Relaxed surfaces of CuInSnSe4 (I-4)

Miller indices refer to the conventional cell with roughly a = 5.9 Å, c = 11.5 Å. A slab's termination, or an adsorbate's site, needn't be the most stable one. Unless it was free, the lattice is the bulk crystal's, which may come from another functional.

A (101) slab (3 Cu, 3 In, 12 Se and 3 Sn atoms), relaxed in r2SCAN+rVV10 with the first 7 atoms held:
21
Lattice="5.715 0 0 -2.8575 6.3248 0 0 0 28.5039" pbc="T T F"
Se -1.626 5.717 12.268
Cu 2.858 3.743 12.902
Se 4.314 1.871 13.333
Sn 0 6.26 14.176
Se 1.626 4.401 14.867
In 0 2.452 15.451
Se 1.401 0.401 16.235
Se 1.319 1.914 7.082
Se -1.455 4.475 8.206
Cu 0.35 0.246 8.344
Sn 2.777 2.498 8.98
Se 4.402 0.706 9.928
In -0.009 4.994 10.294
Se 1.409 3.002 11.142
Se 4.119 3.084 17.44
Cu 2.795 1.159 18.056
Se 1.413 5.587 18.319
Sn 0.086 3.569 19.309
In -2.48 5.992 20.022
Se 1.772 1.8 20.163
Se -1.269 4.225 21.373

A (100) slab (4 Cu, 4 In, 16 Se and 4 Sn atoms), relaxed in r2SCAN+rVV10:
28
Lattice="5.715 0 0 0 11.2851 0 0 0 26.1654" pbc="T T F"
Se 4.153 6.837 7.17
Se 1.249 9.974 7.239
Sn 5.545 8.308 8.526
Cu 3.142 6.094 9.131
In 2.37 10.743 9.357
Se 4.272 4.215 9.967
Se 1.261 1.641 10.13
Se 1.502 7.296 10.263
Se 4.398 9.723 10.46
Cu 0.128 0.037 11.533
In 5.709 5.681 11.591
Sn 2.927 2.858 11.684
Se 1.478 9.85 12.927
Se 4.513 1.396 13.058
Se 4.059 7.039 13.107
Se 1.38 4.208 13.239
Sn 5.646 8.5 14.482
In 2.864 0.038 14.575
Cu 2.729 5.679 14.632
Se 4.175 4.08 15.706
Se 1.355 1.654 15.902
Se 1.596 7.284 16.035
Se 4.301 9.858 16.199
In 0.487 5.101 16.808
Cu 5.43 0.452 17.034
Sn 3.028 2.666 17.64
Se 1.609 4.332 18.927
Se 4.419 1.195 18.996

A (101) slab (6 Cu, 6 In, 24 Se and 6 Sn atoms), relaxed in r2SCAN+rVV10 with the first 18 atoms held:
42
Lattice="5.715 0 0 0 12.6497 0 0 0 29.6355" pbc="T T F"
Se 4.089 5.717 12.268
Se 1.231 12.042 12.268
Cu 2.858 3.743 12.902
Cu 0 10.068 12.902
Se 4.314 1.871 13.333
Se 1.457 8.196 13.333
Sn 0 6.26 14.176
Sn 2.858 12.585 14.176
Se 1.626 4.401 14.867
Se 4.484 10.725 14.867
In 0 2.452 15.451
In 2.858 8.777 15.451
Se 1.401 0.401 16.235
Se 4.258 6.726 16.235
Se 4.089 3.135 17.367
Se 1.231 9.46 17.367
Cu 2.858 1.161 18
Cu 0 7.486 18
Se 1.348 1.936 7.087
Se 4.383 4.428 8.21
Se 1.294 10.688 8.243
Cu 0.395 0.216 8.284
Sn 5.213 8.688 8.703
Cu 2.939 6.037 8.846
Sn 2.83 2.459 8.997
Se 4.4 0.609 9.863
Se 1.408 7.221 9.979
In 2.774 11.221 10.286
In 0.077 5.039 10.353
Se 1.435 2.976 11.134
Se 4.27 9.325 11.14
Se 1.416 5.585 18.298
Se 4.425 11.959 18.252
Sn 2.948 10.09 19.133
Sn 0.065 3.56 19.249
In 3.31 6.067 19.913
Se 4.585 8.284 20.035
Se 1.628 1.733 20.054
In 5.547 12.501 20.541
Se 4.459 4.286 21.297
Se 1.837 10.827 21.365
Se 3.693 12.298 22.313

A (001) slab (6 Cu, 6 In, 24 Se and 6 Sn atoms), relaxed in r2SCAN+rVV10 with the first 24 atoms held:
42
Lattice="5.715 0 0 0 11.43 0 0 0 31.2677" pbc="T T F"
Se 1.626 1.401 11.466
Se 4.089 4.314 11.466
Se 1.626 7.116 11.466
Se 4.089 10.029 11.466
Sn 0 2.858 12.813
Sn 0 8.573 12.813
Se 4.258 1.231 14.159
Se 1.457 4.484 14.159
Se 4.258 6.946 14.159
Se 1.457 10.199 14.159
Cu 0 0 15.634
In 2.858 2.858 15.634
Cu 0 5.715 15.634
In 2.858 8.573 15.634
Se 1.231 1.457 17.109
Se 4.484 4.258 17.109
Se 1.231 7.172 17.109
Se 4.484 9.973 17.109
Sn 2.858 0 18.455
Sn 2.858 5.715 18.455
Se 4.314 1.626 19.801
Se 1.401 4.089 19.801
Se 4.314 7.341 19.801
Se 1.401 9.804 19.801
Sn 2.243 1.206 7.669
Se 2.059 4.781 8.52
Se 3.664 6.666 8.514
Se 1.737 10.123 8.508
Se 4.633 1.816 8.557
Cu 2.87 2.87 9.936
In 5.71 5.717 9.949
Cu 2.913 8.478 9.955
In 0.008 11.347 9.974
In 0.056 0.075 21.315
Cu 2.867 2.845 21.323
In 0.002 5.628 21.296
Cu 2.901 8.639 21.34
Se 4.755 3.612 22.75
Se 1.274 7.377 22.732
Se 1.006 2.101 22.755
Se 3.922 10.354 22.755
Sn 4.486 7.955 23.585

A (103) slab (4 Cu, 4 In, 16 Se and 4 Sn atoms), relaxed in r2SCAN+rVV10 with the first 10 atoms held:
28
Lattice="5.715 0 0 -2.8575 10.2629 0 0 0 26.6781" pbc="T T F"
Se 1.231 8.232 11.298
Se 4.258 1.648 12.101
In 2.858 3.818 12.438
Se -1.231 5.799 12.9
Sn 2.858 7.756 13.224
Se -1.401 9.854 13.454
Cu 0 1.431 14.009
Se 1.231 3.458 14.441
Se 1.401 7.137 15.243
In 0 9.307 15.58
Se 0.702 8.393 7.595
Se 4.214 2.358 7.955
Cu 3.289 0.268 8.394
Se -0.942 6.844 8.639
In 2.824 8.537 9.229
Se 1.503 0.241 9.98
Sn -0.074 2.26 9.951
Se 1.383 4.37 10.348
Cu -0.086 6.276 10.807
Se 4.553 0.977 16.099
Sn 2.881 2.895 16.309
Se 4.179 5.163 16.527
Cu 2.734 6.997 17.307
Se -1.318 8.784 17.763
In 0.402 4.769 18.109
Se 1.483 2.482 18.393
Sn 1.144 8.928 18.833
Se 1.733 6.426 19.481

A (213) slab (5 Cu, 5 In, 20 Se and 5 Sn atoms), relaxed in r2SCAN+rVV10 with the first 13 atoms held:
35
Lattice="6.9404 0 0 2.353 12.5607 0 0 0 24.7457" pbc="T T F"
Se 8.047 9.377 10.735
Se 4.495 11.625 11.234
Cu 4.587 3.041 11.398
Se 5.879 1.016 11.605
Sn 1.117 4.991 11.927
Se 2.282 2.708 12.019
In 4.587 6.942 12.455
Se 5.694 4.617 12.849
Se 2.142 6.865 13.348
Cu 4.587 10.842 13.512
Se 5.879 8.817 13.719
Sn 5.705 0.231 14.041
Se 2.282 10.509 14.133
Sn 3.712 2.046 7.042
Se 3.689 10.387 7.339
Se 1.012 1.729 7.507
Cu 2.322 12.184 7.671
Se 6.926 12.165 7.755
In 6.817 3.537 8.834
Se 4.323 3.72 9.07
Se 1.226 5.677 9.438
Sn 3.479 9.775 9.745
Cu 6.843 7.594 9.849
Se 4.525 7.406 9.877
In 6.919 11.715 10.306
In 2.235 2.27 14.649
Se 5.688 12.442 14.926
Se 6.747 1.965 15.525
Cu 2.164 5.817 15.554
Se 3.473 3.996 16.041
Sn 5.737 7.808 16.109
Se 6.859 5.581 16.266
In 1.943 9.512 16.438
Se 3.343 7.498 17.065
Se 6.667 9.663 17.61

A (102) slab (6 Cu, 6 In, 24 Se and 6 Sn atoms), relaxed in r2SCAN+rVV10 with the first 21 atoms held:
42
Lattice="5.715 0 0 0 16.0623 0 0 0 26.6635" pbc="T T F"
Se 1.457 6.016 11.185
Se 1.626 1.931 11.435
Sn 0 3.913 11.37
Cu 0 7.929 11.37
Se 1.231 10.001 11.396
In 0 15.96 11.37
Se 1.401 13.766 11.463
Se 4.314 12.014 13.193
In 2.858 5.895 13.378
Se 4.484 7.928 13.443
Sn 2.858 9.911 13.378
Cu 2.858 13.926 13.378
Se 4.089 15.999 13.404
Se 4.258 3.702 13.471
Se 1.457 1.95 15.201
Cu 0 3.862 15.385
Se 1.231 5.935 15.411
In 0 11.893 15.385
Sn 0 15.909 15.385
Se 1.401 9.699 15.478
Se 1.626 13.926 15.45
Se 1.392 13.973 7.234
Se 1.23 9.902 7.381
Cu 0.412 12.027 7.983
Sn 0.607 7.451 8.291
Se 4.342 0.03 9.162
Se 4.311 4.051 9.343
In 2.927 10.059 9.312
Sn 2.789 14.02 9.259
Se 4.054 7.754 9.562
Se 4.46 12.074 9.649
Cu 3.341 2.016 9.839
In 3.261 1.877 16.957
Se 4.036 8.195 17.159
Sn 2.885 5.901 17.388
Cu 2.646 10.161 17.519
Se 4.575 3.965 17.614
Se 4.47 15.828 17.61
Se 4.508 11.751 17.752
In 0.582 8.342 18.402
Se 0.734 10.86 19.002
Se 1.432 6.167 19.458
